Relaxed point defects in In2Te5 (Cc)

Each is one defect in a periodic cell, named by the atoms that it adds and removes. Nearby atoms may have rearranged, and its site needn't be the most stable one. Unless it was free, the lattice is the bulk crystal's, which may come from another functional.

One interstitial F atom (FIn16Te40, charge -1), loosely relaxed in r2SCAN+rVV10:
57
Lattice="-6.4995 8.3084 0.0331 -10.8324 -8.3084 0.0552 -4.541 0 13.6607" pbc="T T T"
Te -8.588 -5.059 1.207
Te -10.718 3.26 1.208
Te -12.936 -4.987 1.261
Te -6.371 3.337 1.259
In -6.489 -1.88 2.272
In -10.814 -1.832 2.32
In -8.674 6.475 2.3
Te -4.366 -0.098 2.84
In -15.198 -1.608 2.927
Te -8.636 -0.104 2.871
Te -12.893 0.022 2.894
Te -17.483 0.059 2.899
Te -10.928 -4.407 3.281
Te -13.115 3.87 3.291
Te -8.78 3.903 3.282
Te -4.423 3.949 3.315
F -15.28 -0.971 5.122
Te -13.042 -2.851 6.049
Te -8.88 -2.677 5.976
Te -11.08 5.549 5.994
Te -6.791 5.521 5.98
Te -13.083 -6.726 6.214
Te -11.007 1.628 6.209
Te -6.6 1.65 6.236
Te -15.274 1.933 6.389
In -17.219 -0.109 6.622
In -13.317 -0.13 6.582
In -8.798 -0.055 6.79
In -4.422 -0.134 6.767
Te -8.68 5.042 8.044
Te -15.133 -3.346 8.067
Te -10.826 -3.256 8.086
Te -13.021 5.039 8.179
In -13.003 -6.543 9.084
In -10.98 1.806 9.078
In -6.548 1.839 9.122
In -15.222 1.853 9.259
Te -17.353 0.016 9.633
Te -13.106 0.006 9.595
Te -8.752 0.113 9.679
Te -4.386 0.064 9.656
Te -13.197 -3.986 10.127
Te -17.504 -3.892 10.148
Te -8.845 -3.875 10.197
Te -11.071 4.339 10.18
Te -15.549 -5.623 12.816
Te -17.687 2.65 12.807
Te -13.304 2.687 12.809
Te -9.007 2.719 12.797
Te -6.734 -1.678 13.045
Te -15.383 -1.685 13.096
Te -11.054 -1.699 13.051
Te -19.74 -1.747 13.377
In -15.353 -8.25 13.641
In -13.205 0.067 13.632
In -8.89 0.085 13.603
In -17.598 0.026 13.654

One interstitial F atom (FIn16Te40, charge +1), relaxed in r2SCAN+rVV10:
57
Lattice="-6.4995 8.3084 0.0331 -10.8324 -8.3084 0.0552 -4.541 0 13.6607" pbc="T T T"
Te -8.596 -5.071 1.14
Te -6.389 3.272 1.114
Te -12.932 -5.007 1.197
Te -10.711 3.232 1.254
F -4.233 0.604 1.627
In -6.535 -1.977 2.286
In -15.14 -1.865 2.319
In -10.803 -1.88 2.285
In -8.578 6.338 2.354
Te -8.635 -0.125 2.835
Te -17.334 -0.109 2.918
Te -12.972 -0.118 2.874
Te -10.948 -4.473 3.22
Te -4.42 3.842 3.183
Te -8.699 3.739 3.265
Te -13.155 3.76 3.281
Te -4.331 -0.677 3.542
Te -10.937 5.783 5.762
Te -8.978 -2.603 5.887
Te -6.621 5.665 5.93
Te -13.199 -2.632 5.97
Te -10.962 1.79 6.19
Te -13.157 -6.601 6.33
Te -6.567 1.7 6.257
Te -15.306 1.764 6.252
In -8.797 0.017 6.72
In -17.446 -0.012 6.828
In -13.108 0.029 6.768
In -4.435 -0.071 6.981
Te -10.973 -3.148 7.945
Te -8.567 5.144 8.009
Te -15.153 -3.185 8.098
Te -13.236 5.132 8.149
In -15.256 1.89 9.134
In -6.575 1.908 9.124
In -10.922 2.009 9.077
In -13.057 -6.386 9.211
Te -8.79 0.193 9.625
Te -17.401 0.134 9.726
Te -13.05 0.192 9.66
Te -4.411 0.182 9.809
Te -8.8 -3.78 10.011
Te -17.535 -3.804 10.128
Te -13.167 -3.791 10.142
Te -11.098 4.573 10.074
Te -9.042 2.854 12.613
Te -15.51 -5.594 12.754
Te -17.627 2.715 12.784
Te -13.347 2.7 12.776
Te -15.37 -1.676 13.065
Te -10.987 -1.667 13.109
Te -6.736 -1.678 13.122
Te -19.72 -1.638 13.105
In -8.85 0.182 13.218
In -17.518 0.095 13.639
In -13.191 0.084 13.615
In -15.385 -8.195 13.665

One interstitial F atom (FIn16Te40, atomic moments summing to 0.6 μB), loosely relaxed in r2SCAN+rVV10:
57
Lattice="-6.4995 8.3084 0.0331 -10.8324 -8.3084 0.0552 -4.541 0 13.6607" pbc="T T T"
Te -12.933 -5.062 1.242
Te -8.569 -5.091 1.175
Te -10.738 3.229 1.201
Te -6.447 3.215 1.178
In -15.165 -1.897 2.341
In -10.825 -1.907 2.307
In -6.503 -1.894 2.319
In -8.672 6.411 2.316
Te -4.344 -0.13 2.836
Te -17.345 -0.138 2.91
Te -13 -0.138 2.869
Te -8.686 -0.131 2.873
Te -4.46 3.836 3.241
Te -10.958 -4.478 3.281
Te -13.128 3.826 3.288
Te -8.797 3.825 3.263
Te -13.204 -2.781 5.926
Te -8.876 -2.61 5.935
Te -6.741 5.519 5.9
Te -11.053 5.591 5.936
Te -13.123 -6.643 6.219
Te -10.974 1.736 6.196
Te -6.581 1.697 6.195
Te -15.277 1.587 6.288
In -17.5 -0.155 6.739
In -13.011 -0.156 6.742
In -4.443 -0.111 6.766
In -8.77 0.014 6.781
Te -15.144 -3.236 8.049
Te -8.711 5.045 8.018
Te -10.761 -3.156 8.093
Te -13.085 5.209 8.123
In -13.049 -6.414 9.106
In -15.255 1.321 9.104
In -10.956 2.042 9.078
In -6.522 1.959 9.081
Te -4.404 0.158 9.646
Te -17.569 -0.094 9.661
Te -12.899 -0.007 9.665
Te -8.77 0.276 9.667
Te -13.186 -3.852 10.116
Te -17.553 -3.809 10.148
Te -11.091 4.581 10.148
Te -8.829 -2.934 10.172
F -15.476 2.918 10.326
Te -9.04 2.678 12.749
Te -15.542 -5.629 12.785
Te -17.713 2.661 12.772
Te -13.34 2.669 12.774
Te -19.739 -1.713 13.121
Te -15.391 -1.706 13.08
Te -11.079 -1.718 13.101
Te -6.724 -1.691 13.062
In -15.38 -8.234 13.646
In -17.554 0.049 13.637
In -13.219 0.064 13.645
In -8.902 0.063 13.608
